Relaxed surfaces of YAs (Fm-3m)

Miller indices refer to the conventional cell with roughly a = 5.8 Å. A slab's termination, or an adsorbate's site, needn't be the most stable one. Unless it was free, the lattice is the bulk crystal's, which may come from another functional.

A (100) slab (5 As and 5 Y atoms), relaxed in r2SCAN:
10
Lattice="4.1188 0 0 0 4.1188 0 0 0 26.9497" pbc="T T F"
As 2.059 2.059 7.595
Y 0 0 7.753
As 0 0 10.576
Y 2.059 2.059 10.551
Y 0 0 13.475
As 2.059 2.059 13.475
As 0 0 16.374
Y 2.059 2.059 16.399
Y 0 0 19.197
As 2.059 2.059 19.355
